Relaxed structures from a DFT study of interstitial N at the Σ3 (112)[1-10] symmetric tilt grain boundary in CsCl-type RhAl

They can include metastable forms and reference structures, such as a clean host or a free molecule. Learned potentials proposed many of the starting structures, and made any amorphous part.

A periodic cell (Al96NRh96), relaxed in r2SCAN with the first 24 atoms held:
193
Lattice="8.4246 5.159 0 -8.4246 5.159 0 0 0 29.5467" pbc="T T T"
Rh -2.107 2.631 0
Rh 2.106 2.631 0
Al -6.319 5.204 0
Al -2.106 5.204 0
Al 2.106 5.204 0
Al 6.318 5.204 0
Rh -2.106 7.79 0
Rh 2.106 7.79 0
Al 0 1.769 1.339
Al -4.212 6.928 1.339
Al 0 6.928 1.339
Al 4.212 6.928 1.339
Rh -4.213 4.329 1.374
Rh 0 4.329 1.374
Rh 4.213 4.329 1.374
Rh 0 9.488 1.374
Al 0 1.769 28.207
Rh -4.213 4.329 28.173
Rh 0 4.329 28.173
Rh 4.213 4.329 28.173
Al -4.212 6.928 28.207
Al 0 6.928 28.207
Al 4.212 6.928 28.207
Rh 0 9.488 28.173
Al -2.106 3.461 2.479
Al 2.107 3.461 2.478
Rh -6.318 6.054 2.507
Rh -2.106 6.054 2.508
Rh 2.107 6.054 2.508
Rh 6.319 6.054 2.508
Al -2.105 8.62 2.478
Al 2.107 8.62 2.479
Al 0.002 0.019 3.724
Al -4.211 5.178 3.723
Al 0.001 5.178 3.723
Al 4.214 5.178 3.723
Rh -4.211 2.592 3.772
Rh 0.001 2.591 3.772
Rh 4.213 2.592 3.772
Rh 0.001 7.752 3.771
Al -2.103 1.728 4.94
Al 2.108 1.728 4.939
Rh -6.316 4.313 4.949
Rh -2.104 4.312 4.95
Rh 2.109 4.312 4.949
Rh 6.321 4.312 4.949
Al -2.104 6.887 4.939
Al 2.108 6.888 4.939
Rh 0.003 0.862 6.172
Al -4.209 3.449 6.168
Al 0.003 3.448 6.165
Al 4.216 3.449 6.168
Rh -4.21 6.021 6.169
Rh 0.003 6.022 6.168
Rh 4.217 6.021 6.168
Al 0.003 8.608 6.168
Rh -2.102 2.582 7.379
Rh 2.11 2.582 7.377
Al -6.314 5.162 7.38
Al -2.103 5.162 7.378
Al 2.111 5.163 7.375
Al 6.323 5.162 7.38
Rh -2.102 7.741 7.378
Rh 2.111 7.745 7.373
Al 0.005 1.716 8.594
Rh -4.208 4.302 8.589
Rh 0.004 4.299 8.582
Rh 4.219 4.302 8.586
Al -4.208 6.874 8.589
Al 0.004 6.878 8.589
Al 4.218 6.875 8.587
Rh 0.005 9.461 8.591
Al -2.098 3.436 9.822
Al 2.114 3.436 9.811
Rh -6.313 6.013 9.813
Rh -2.1 6.008 9.805
Rh 2.111 6.019 9.79
Rh 6.326 6.014 9.812
Al -2.1 8.596 9.818
Al 2.111 8.597 9.817
Rh 0.007 2.575 10.997
Al -4.204 5.142 11.036
Al 0.004 5.147 11.008
Al 4.217 5.144 11.028
Rh -4.199 7.724 10.982
Rh 0.002 7.744 10.987
Rh 4.22 7.729 10.984
Al 0.006 10.309 11.039
Rh 2.113 4.274 12.205
Al -2.101 1.703 12.289
Al 2.116 1.707 12.29
Rh -6.309 4.268 12.254
Rh -2.092 4.269 12.261
Rh 6.319 4.273 12.252
Al -2.105 6.869 12.278
Al 2.132 6.871 12.264
Rh 0.012 6.047 13.306
Rh 0.01 0.828 13.394
Al -0.018 3.337 13.446
Al -4.21 3.39 13.424
Al 4.221 3.387 13.42
Rh -4.191 5.979 13.384
Rh 4.215 5.985 13.385
Al -0.001 8.557 13.426
Rh 2.259 2.404 14.774
Rh -2.192 2.501 14.774
N 0.428 4.652 14.773
Al -6.305 5.079 14.773
Al -2.172 5.107 14.773
Al 2.267 5.066 14.773
Al 6.333 5.114 14.773
Rh -2.134 7.703 14.774
Rh 2.122 7.687 14.773
Al -0.018 3.337 16.101
Al -4.21 3.391 16.122
Al 4.221 3.387 16.126
Al -0.001 8.557 16.12
Rh 0.01 0.828 16.153
Rh -4.192 5.98 16.162
Rh 0.012 6.047 16.241
Rh 4.214 5.986 16.162
Al -2.101 1.703 17.258
Al 2.116 1.707 17.257
Rh -6.309 4.268 17.293
Rh -2.092 4.269 17.286
Rh 2.113 4.274 17.341
Rh 6.318 4.273 17.294
Al -2.105 6.869 17.269
Al 2.131 6.871 17.283
Rh 0.007 2.575 18.549
Al -4.204 5.142 18.511
Al 0.004 5.147 18.539
Al 4.217 5.144 18.519
Al 0.006 10.309 18.508
Rh -4.199 7.724 18.565
Rh 0.002 7.744 18.56
Rh 4.22 7.729 18.563
Al -2.099 3.436 19.725
Al 2.114 3.437 19.736
Rh -6.314 6.013 19.734
Rh -2.1 6.008 19.741
Rh 6.326 6.014 19.735
Al -2.1 8.596 19.729
Al 2.111 8.597 19.729
Rh 2.111 6.019 19.757
Al 0.005 1.716 20.953
Rh -4.208 4.302 20.958
Rh 0.004 4.299 20.965
Rh 4.219 4.302 20.96
Al -4.208 6.873 20.958
Al 0.004 6.878 20.958
Al 4.218 6.876 20.959
Rh 0.005 9.461 20.956
Rh -2.102 2.582 22.168
Rh 2.11 2.582 22.169
Al -6.314 5.162 22.166
Al -2.103 5.162 22.169
Al 2.111 5.163 22.172
Al 6.324 5.162 22.166
Rh -2.102 7.741 22.169
Rh 2.111 7.745 22.173
Rh 0.003 0.861 23.374
Al -4.209 3.449 23.378
Al 0.003 3.448 23.381
Al 4.216 3.449 23.379
Rh -4.21 6.021 23.378
Rh 0.003 6.021 23.378
Rh 4.217 6.021 23.378
Al 0.003 8.608 23.378
Al -2.103 1.728 24.606
Al 2.108 1.727 24.608
Rh -6.316 4.312 24.598
Rh -2.104 4.312 24.597
Rh 2.109 4.312 24.598
Rh 6.321 4.312 24.598
Al -2.104 6.887 24.607
Al 2.108 6.887 24.608
Al 0.002 0.019 25.823
Rh -4.21 2.592 25.775
Rh 0.002 2.591 25.774
Rh 4.214 2.593 25.775
Al -4.211 5.178 25.823
Al 0.002 5.177 25.824
Al 4.214 5.178 25.824
Rh 0.001 7.751 25.775
Rh -6.317 6.054 27.039
Rh -2.106 6.054 27.039
Rh 2.107 6.055 27.039
Rh 6.319 6.054 27.039
Al -2.105 3.461 27.068
Al 2.107 3.461 27.069
Al -2.105 8.62 27.069
Al 2.107 8.62 27.068

A periodic cell (Al96NRh96), relaxed in r2SCAN with the first 24 atoms held:
193
Lattice="8.4246 5.159 0 -8.4246 5.159 0 0 0 29.5467" pbc="T T T"
Rh -2.107 2.631 0
Rh 2.106 2.631 0
Al -6.319 5.204 0
Al -2.106 5.204 0
Al 2.106 5.204 0
Al 6.318 5.204 0
Rh -2.106 7.79 0
Rh 2.106 7.79 0
Al 0 1.769 1.339
Al -4.212 6.928 1.339
Al 0 6.928 1.339
Al 4.212 6.928 1.339
Rh -4.213 4.329 1.374
Rh 0 4.329 1.374
Rh 4.213 4.329 1.374
Rh 0 9.488 1.374
Al 0 1.769 28.207
Rh -4.213 4.329 28.173
Rh 0 4.329 28.173
Rh 4.213 4.329 28.173
Al -4.212 6.928 28.207
Al 0 6.928 28.207
Al 4.212 6.928 28.207
Rh 0 9.488 28.173
Al -2.106 3.461 2.478
Al 2.107 3.461 2.478
Rh -6.318 6.055 2.507
Rh -2.105 6.054 2.507
Rh 2.107 6.054 2.507
Rh 6.319 6.055 2.507
Al -2.105 8.62 2.478
Al 2.107 8.62 2.478
Al 0.002 0.019 3.723
Al -4.21 5.178 3.723
Al 0.002 5.177 3.723
Al 4.214 5.178 3.723
Rh -4.211 2.592 3.772
Rh 0.001 2.592 3.772
Rh 4.214 2.592 3.771
Rh 0.002 7.75 3.771
Al -2.104 1.728 4.939
Al 2.109 1.728 4.939
Rh -6.316 4.313 4.948
Rh -2.104 4.312 4.949
Rh 2.109 4.311 4.949
Rh 6.322 4.313 4.948
Al -2.103 6.887 4.939
Al 2.109 6.887 4.939
Rh 0.004 0.862 6.17
Al -4.209 3.449 6.167
Al 0.003 3.448 6.168
Al 4.216 3.449 6.167
Rh -4.209 6.022 6.169
Rh 0.004 6.019 6.17
Rh 4.216 6.022 6.169
Al 0.003 8.608 6.167
Rh -2.101 2.582 7.38
Rh 2.11 2.583 7.38
Al -6.313 5.162 7.377
Al -2.102 5.161 7.378
Al 2.111 5.161 7.378
Al 6.323 5.162 7.377
Rh -2.101 7.742 7.375
Rh 2.11 7.742 7.375
Al 0.006 1.716 8.591
Rh -4.208 4.303 8.587
Rh 0.006 4.297 8.594
Rh 4.219 4.302 8.587
Al -4.206 6.875 8.586
Al 0.006 6.874 8.586
Al 4.218 6.875 8.587
Rh 0.006 9.461 8.588
Al -2.1 3.436 9.82
Al 2.114 3.436 9.82
Rh -6.314 6.013 9.809
Rh -2.1 6.012 9.802
Rh 2.114 6.012 9.801
Rh 6.328 6.013 9.81
Al -2.097 8.595 9.813
Al 2.112 8.595 9.813
Rh 0.008 2.559 11.016
Al -4.21 5.147 11.029
Al 4.225 5.147 11.029
Al 0.007 5.16 11.02
Rh -4.196 7.731 10.984
Rh 0.008 7.73 10.986
Rh 4.213 7.73 10.984
Al 0.008 10.3 11.036
Rh -6.315 4.262 12.248
Rh 6.332 4.264 12.25
Al -2.117 1.697 12.276
Al 2.136 1.697 12.273
Rh -2.114 4.266 12.251
Rh 2.131 4.266 12.251
Al -2.092 6.858 12.278
Al 2.109 6.858 12.277
Al 0.007 3.553 13.315
Rh 0.014 0.805 13.421
Al -4.232 3.391 13.421
Al 4.247 3.391 13.422
Rh -4.182 5.981 13.385
Rh 0.009 6.011 13.393
Rh 4.202 5.98 13.385
Al 0.009 8.566 13.431
Rh -2.316 2.479 14.774
N 0.011 2.472 14.773
Rh 2.327 2.475 14.773
Al -6.243 5.068 14.773
Al -2.124 5.123 14.773
Al 2.142 5.121 14.773
Al 6.265 5.071 14.773
Rh -2.071 7.692 14.773
Rh 2.091 7.69 14.773
Rh 0.012 0.806 16.126
Al -4.232 3.392 16.125
Al 4.246 3.391 16.125
Al 0.009 8.567 16.115
Al 0.007 3.554 16.231
Rh -4.183 5.982 16.162
Rh 0.008 6.012 16.153
Rh 4.201 5.981 16.162
Al -2.118 1.697 17.272
Al 2.136 1.698 17.273
Rh -6.315 4.263 17.299
Rh -2.115 4.266 17.296
Rh 2.13 4.267 17.296
Rh 6.331 4.264 17.297
Al -2.093 6.859 17.269
Al 2.109 6.859 17.269
Rh 0.007 2.56 18.531
Al -4.21 5.147 18.517
Al 4.225 5.147 18.518
Al 0.007 5.16 18.527
Al 0.007 10.301 18.511
Rh -4.197 7.731 18.563
Rh 0.007 7.731 18.56
Rh 4.212 7.731 18.563
Al -2.101 3.436 19.727
Al 2.114 3.436 19.726
Rh -6.315 6.014 19.737
Rh -2.101 6.013 19.744
Rh 2.113 6.013 19.745
Rh 6.327 6.013 19.737
Al -2.098 8.595 19.733
Al 2.111 8.595 19.733
Al 0.006 1.716 20.955
Rh -4.208 4.303 20.959
Rh 0.005 4.297 20.953
Rh 4.219 4.303 20.959
Al -4.207 6.876 20.96
Al 0.006 6.875 20.96
Al 4.218 6.876 20.96
Rh 0.005 9.461 20.959
Rh -2.101 2.583 22.167
Rh 2.11 2.583 22.167
Al -6.313 5.162 22.17
Al -2.102 5.161 22.169
Al 2.111 5.162 22.169
Al 6.323 5.162 22.17
Rh -2.101 7.743 22.172
Rh 2.11 7.743 22.171
Rh 0.004 0.862 23.376
Al -4.209 3.449 23.379
Al 0.004 3.449 23.378
Al 4.216 3.449 23.379
Rh -4.209 6.022 23.378
Rh 0.004 6.02 23.377
Rh 4.216 6.022 23.378
Al 0.003 8.608 23.38
Al -2.104 1.728 24.607
Al 2.109 1.728 24.607
Rh -6.316 4.312 24.599
Rh -2.104 4.312 24.598
Rh 2.109 4.311 24.597
Rh 6.321 4.313 24.599
Al -2.104 6.887 24.608
Al 2.109 6.887 24.608
Al 0.002 0.019 25.823
Rh -4.211 2.593 25.775
Rh 0.001 2.592 25.774
Rh 4.214 2.592 25.775
Al -4.21 5.178 25.824
Al 0.002 5.177 25.823
Al 4.214 5.178 25.823
Rh 0.002 7.75 25.775
Rh -6.317 6.055 27.039
Rh -2.105 6.054 27.039
Rh 2.107 6.054 27.039
Rh 6.319 6.055 27.039
Al -2.106 3.461 27.069
Al 2.107 3.461 27.069
Al -2.105 8.62 27.069
Al 2.107 8.62 27.069

A periodic cell (Al96NRh96), relaxed in r2SCAN with the first 24 atoms held:
193
Lattice="8.4246 5.159 0 -8.4246 5.159 0 0 0 29.5467" pbc="T T T"
Rh -2.107 2.631 0
Rh 2.106 2.631 0
Al -6.319 5.204 0
Al -2.106 5.204 0
Al 2.106 5.204 0
Al 6.318 5.204 0
Rh -2.106 7.79 0
Rh 2.106 7.79 0
Al 0 1.769 1.339
Al -4.212 6.928 1.339
Al 0 6.928 1.339
Al 4.212 6.928 1.339
Rh -4.213 4.329 1.374
Rh 0 4.329 1.374
Rh 4.213 4.329 1.374
Rh 0 9.488 1.374
Al 0 1.769 28.207
Rh -4.213 4.329 28.173
Rh 0 4.329 28.173
Rh 4.213 4.329 28.173
Al -4.212 6.928 28.207
Al 0 6.928 28.207
Al 4.212 6.928 28.207
Rh 0 9.488 28.173
Al -2.106 3.461 2.476
Al 2.107 3.462 2.476
Rh -6.318 6.055 2.505
Rh -2.105 6.055 2.505
Rh 2.107 6.055 2.505
Rh 6.319 6.055 2.505
Al -2.105 8.62 2.477
Al 2.107 8.62 2.475
Al 0.001 0.02 3.72
Al -4.21 5.179 3.72
Al 0.002 5.179 3.721
Al 4.214 5.179 3.721
Rh -4.211 2.593 3.768
Rh 0 2.594 3.768
Rh 4.214 2.594 3.768
Rh 0.001 7.752 3.768
Al -2.105 1.73 4.935
Al 2.108 1.731 4.932
Rh -6.316 4.313 4.942
Rh -2.104 4.315 4.945
Rh 2.108 4.316 4.942
Rh 6.321 4.315 4.945
Al -2.103 6.889 4.935
Al 2.108 6.889 4.936
Rh 0.002 0.865 6.163
Al -4.209 3.45 6.161
Al 0.002 3.453 6.162
Al 4.216 3.453 6.162
Rh -4.208 6.024 6.163
Rh 0.003 6.025 6.164
Rh 4.215 6.025 6.164
Al 0.003 8.609 6.161
Rh -2.104 2.586 7.372
Rh 2.11 2.588 7.362
Al -6.314 5.16 7.356
Al -2.102 5.165 7.374
Al 2.11 5.167 7.371
Al 6.323 5.165 7.374
Rh -2.1 7.744 7.372
Rh 2.11 7.745 7.373
Al 0 1.721 8.578
Rh -4.208 4.302 8.578
Rh 0.001 4.307 8.577
Rh 4.22 4.307 8.577
Al -4.202 6.88 8.578
Al 0.006 6.878 8.587
Al 4.217 6.878 8.587
Rh 0.006 9.46 8.579
Al -2.105 3.44 9.814
Al 2.112 3.463 9.786
Rh -6.312 6.009 9.767
Rh -2.099 6.013 9.805
Rh 2.112 6.019 9.799
Rh 6.323 6.012 9.804
Al -2.095 8.599 9.814
Al 2.112 8.592 9.827
Rh 0.001 2.578 10.975
Al -4.192 5.135 11.008
Al 0.006 5.149 11.036
Al 4.218 5.149 11.035
Rh -4.199 7.738 10.976
Rh -0.003 7.725 10.99
Rh 4.228 7.725 10.99
Al -0.006 10.295 11.009
Al 2.113 1.832 12.046
Rh -6.311 4.223 12.238
Al -2.089 1.69 12.301
Rh -2.079 4.254 12.252
Rh 2.113 4.29 12.257
Rh 6.306 4.254 12.253
Al -2.109 6.848 12.302
Al 2.114 6.867 12.285
Rh -0.032 0.741 13.369
Al -4.187 3.348 13.445
Al -0.005 3.391 13.431
Al 4.229 3.389 13.432
Rh -4.165 5.896 13.367
Rh 0.012 5.983 13.4
Rh 4.217 5.982 13.4
Al -0.01 8.509 13.445
N -6.31 6.13 13.626
Rh -2.109 2.546 14.795
Al -2.115 5.124 14.776
Al 2.116 5.116 14.786
Al 6.344 5.124 14.777
Rh -2.087 7.706 14.796
Rh 2.115 7.664 14.802
Rh 2.114 2.61 14.926
Al -6.309 4.968 15.018
Al -4.187 3.385 16.135
Al -0.004 3.398 16.141
Al 4.23 3.398 16.141
Al -0.011 8.543 16.136
Rh 0.011 0.822 16.195
Rh -4.207 5.983 16.194
Rh 0.002 5.987 16.16
Rh 4.225 5.987 16.16
Al -2.1 1.691 17.27
Al 2.113 1.695 17.307
Rh -2.091 4.258 17.307
Rh 2.113 4.275 17.323
Rh 6.316 4.257 17.308
Al 2.113 6.839 17.277
Al -2.099 6.85 17.27
Rh -6.312 4.231 17.361
Al -4.198 5.135 18.529
Al 0.006 5.139 18.52
Al 4.218 5.139 18.52
Al -0.003 10.294 18.529
Rh 0.006 2.563 18.576
Rh -4.207 7.722 18.576
Rh 0.004 7.718 18.572
Rh 4.221 7.719 18.572
Al -2.1 3.427 19.736
Al 2.111 3.427 19.741
Rh -2.1 6.002 19.748
Rh 6.322 6.002 19.749
Al -2.102 8.585 19.736
Rh -6.314 6 19.758
Rh 2.112 6 19.754
Al 2.111 8.576 19.764
Al 0.004 1.707 20.967
Rh -4.206 4.292 20.971
Rh 0.004 4.293 20.968
Rh 4.217 4.293 20.968
Al -4.208 6.866 20.967
Al 0.003 6.865 20.967
Al 4.218 6.865 20.967
Rh 0.002 9.451 20.971
Rh -2.102 2.575 22.176
Rh 2.11 2.575 22.178
Al -6.315 5.154 22.18
Al -2.102 5.154 22.175
Al 2.11 5.153 22.177
Al 6.321 5.154 22.175
Rh -2.103 7.733 22.176
Rh 2.109 7.731 22.182
Rh 0.002 0.856 23.384
Al -4.209 3.442 23.386
Al 0.003 3.442 23.385
Al 4.215 3.443 23.385
Rh -4.209 6.015 23.384
Rh 0.002 6.015 23.384
Rh 4.215 6.015 23.384
Al 0.001 8.601 23.386
Al -2.104 1.723 24.612
Al 2.108 1.723 24.613
Rh -6.317 4.306 24.603
Rh -2.104 4.306 24.602
Rh 2.108 4.307 24.603
Rh 6.32 4.306 24.602
Al -2.104 6.882 24.612
Al 2.108 6.88 24.615
Al 0.001 0.015 25.826
Rh -4.211 2.588 25.779
Rh 0.001 2.588 25.778
Rh 4.213 2.588 25.778
Al -4.211 5.174 25.827
Al 0.001 5.174 25.826
Al 4.214 5.174 25.826
Rh 0.001 7.747 25.779
Rh -6.318 6.052 27.041
Rh -2.105 6.052 27.041
Rh 2.107 6.052 27.042
Rh 6.319 6.052 27.041
Al -2.106 3.459 27.071
Al 2.107 3.458 27.071
Al -2.106 8.617 27.071
Al 2.107 8.617 27.072

A periodic cell (Al96NRh96), relaxed in r2SCAN with the first 24 atoms held:
193
Lattice="8.4246 5.159 0 -8.4246 5.159 0 0 0 29.5467" pbc="T T T"
Rh -2.107 2.631 0
Rh 2.106 2.631 0
Al -6.319 5.204 0
Al -2.106 5.204 0
Al 2.106 5.204 0
Al 6.318 5.204 0
Rh -2.106 7.79 0
Rh 2.106 7.79 0
Al 0 1.769 1.339
Al -4.212 6.928 1.339
Al 0 6.928 1.339
Al 4.212 6.928 1.339
Rh -4.213 4.329 1.374
Rh 0 4.329 1.374
Rh 4.213 4.329 1.374
Rh 0 9.488 1.374
Al 0 1.769 28.207
Rh -4.213 4.329 28.173
Rh 0 4.329 28.173
Rh 4.213 4.329 28.173
Al -4.212 6.928 28.207
Al 0 6.928 28.207
Al 4.212 6.928 28.207
Rh 0 9.488 28.173
Al -2.105 3.458 2.476
Al 2.108 3.459 2.477
Rh -6.317 6.052 2.506
Rh -2.104 6.052 2.506
Rh 2.108 6.052 2.506
Rh 6.321 6.051 2.506
Al -2.105 8.617 2.478
Al 2.108 8.617 2.477
Al 0.004 0.015 3.723
Al -4.209 5.174 3.721
Al 0.004 5.175 3.723
Al 4.217 5.173 3.722
Rh -4.209 2.588 3.769
Rh 0.004 2.587 3.769
Rh 4.216 2.589 3.771
Rh 0.004 7.747 3.771
Al -2.1 1.721 4.936
Al 2.111 1.722 4.936
Rh -6.313 4.306 4.947
Rh -2.1 4.307 4.943
Rh 2.112 4.307 4.947
Rh 6.325 4.305 4.948
Al -2.1 6.881 4.937
Al 2.112 6.881 4.937
Rh 0.007 0.854 6.168
Al -4.205 3.441 6.163
Al 0.008 3.441 6.161
Al 4.222 3.442 6.167
Rh -4.206 6.014 6.164
Rh 0.009 6.015 6.169
Rh 4.221 6.013 6.166
Al 0.008 8.6 6.169
Rh -2.096 2.573 7.371
Rh 2.115 2.574 7.372
Al -2.097 5.15 7.362
Al -6.311 5.152 7.376
Al 2.119 5.154 7.377
Al 6.329 5.152 7.379
Rh -2.093 7.731 7.374
Rh 2.116 7.732 7.375
Al 0.011 1.707 8.587
Rh -4.203 4.289 8.579
Rh 0.012 4.291 8.576
Rh 4.228 4.29 8.585
Al -4.203 6.866 8.581
Al 0.023 6.872 8.601
Al 4.226 6.863 8.585
Rh 0.008 9.454 8.592
Al -2.09 3.422 9.81
Al 2.117 3.428 9.812
Rh -6.307 6.003 9.799
Rh -2.093 5.994 9.783
Rh 2.134 5.993 9.804
Rh 6.333 6.006 9.801
Al -2.094 8.585 9.816
Al 2.115 8.579 9.814
Rh 0.014 2.565 10.986
Al -8.399 5.15 11.041
Al -4.206 5.126 11.017
Al 0.024 5.11 10.998
Al 4.24 5.136 11.046
Rh -4.205 7.722 10.981
Rh 0.046 7.715 10.985
Rh 4.234 7.719 10.98
Rh 2.149 4.245 12.248
Rh -6.262 4.286 12.237
Rh 6.326 4.302 12.248
Al -2.26 6.713 12.168
Al -2.094 1.688 12.288
Al 2.124 1.71 12.282
Rh -2.092 4.244 12.252
Al 2.179 6.867 12.276
N -1.087 7.669 13.135
Rh 0.128 5.952 13.311
Rh 0.023 0.882 13.394
Al -4.182 3.388 13.433
Al 0.026 3.435 13.433
Al 4.194 3.388 13.443
Rh -4.216 5.985 13.419
Rh 4.231 5.995 13.414
Al 0.253 8.773 13.565
Rh -2.089 2.563 14.783
Rh 2.1 2.552 14.788
Al -2.114 5.136 14.781
Al 2.099 5.14 14.768
Al -6.261 5.164 14.822
Al 6.322 5.173 14.815
Rh 2.156 7.731 14.793
Rh -2.211 7.747 14.933
Al -4.199 3.432 16.129
Al 0.002 3.414 16.118
Al 4.174 3.444 16.145
Rh -0.015 6.024 16.143
Rh 0.005 0.839 16.154
Rh -4.213 6.03 16.189
Rh 4.215 6.026 16.165
Al -0.004 8.564 16.194
Al -2.103 1.725 17.27
Al 2.102 1.724 17.274
Rh -6.311 4.288 17.314
Rh -2.101 4.287 17.297
Rh 2.098 4.292 17.294
Rh 6.308 4.301 17.33
Al -2.106 6.878 17.303
Al 2.103 6.878 17.264
Al -0.001 0.009 18.52
Al -4.209 5.163 18.524
Al -0.001 5.167 18.503
Al 4.206 5.169 18.519
Rh -4.211 2.591 18.565
Rh 0.001 2.589 18.558
Rh 4.205 2.592 18.576
Rh 0.001 7.746 18.577
Al -2.106 3.452 19.73
Al 2.103 3.454 19.731
Rh -6.321 6.027 19.747
Rh -2.104 6.026 19.749
Rh 2.103 6.027 19.74
Rh 6.319 6.03 19.747
Al -2.11 8.613 19.742
Al 2.11 8.611 19.738
Al -0.001 1.73 20.96
Rh -4.212 4.316 20.965
Rh -0.001 4.315 20.959
Rh 4.21 4.317 20.965
Al -4.214 6.888 20.964
Al 0 6.886 20.968
Al 4.211 6.889 20.96
Rh 0 9.473 20.965
Rh -2.106 2.594 22.171
Rh 2.105 2.594 22.172
Al -6.319 5.173 22.173
Al -2.106 5.171 22.174
Al 2.105 5.173 22.171
Al 6.318 5.173 22.172
Rh -2.107 7.752 22.174
Rh 2.106 7.752 22.172
Rh -0.001 0.871 23.38
Al -4.213 3.458 23.382
Al -0.001 3.458 23.38
Al 4.211 3.458 23.382
Rh -4.213 6.03 23.381
Rh 0 6.029 23.381
Rh 4.212 6.031 23.38
Al -0.001 8.617 23.383
Al -2.106 1.734 24.609
Al 2.105 1.735 24.609
Rh -6.319 4.319 24.6
Rh -2.107 4.318 24.599
Rh 2.105 4.319 24.599
Rh 6.318 4.319 24.6
Al -2.107 6.893 24.61
Al 2.106 6.893 24.61
Al 0 0.023 25.825
Rh -4.213 2.597 25.776
Rh -0.001 2.597 25.776
Rh 4.211 2.597 25.776
Al -4.213 5.182 25.825
Al 0 5.181 25.826
Al 4.212 5.182 25.825
Rh -0.001 7.755 25.776
Rh -6.318 6.057 27.04
Rh -2.107 6.056 27.04
Rh 2.106 6.057 27.04
Rh 6.318 6.057 27.04
Al -2.106 3.463 27.07
Al 2.106 3.463 27.069
Al -2.106 8.622 27.07
Al 2.106 8.623 27.069
